Relaxed crystal structures

La2Si3O9 (C2/c), relaxed in HSE06:
{"group": "C2/c", "cell": {"a": 12.569, "b": 6.928, "c": 10.973, "beta": 113.42}, "sites": [["La", "8f", 0.0883, 0.2428, 0.5055], ["Si", "8f", 0.1219, 0.4562, 0.2495], ["Si", "4e", 0, 0.835, 0.25], ["O", "8f", 0.1089, 0.4279, 0.0999], ["O", "8f", 0.2186, 0.3569, 0.376], ["O", "8f", 0.11, 0.6903, 0.2672], ["O", "8f", 0.0166, 0.9523, 0.3821], ["O", "4e", 0, 0.3596, 0.25]]}
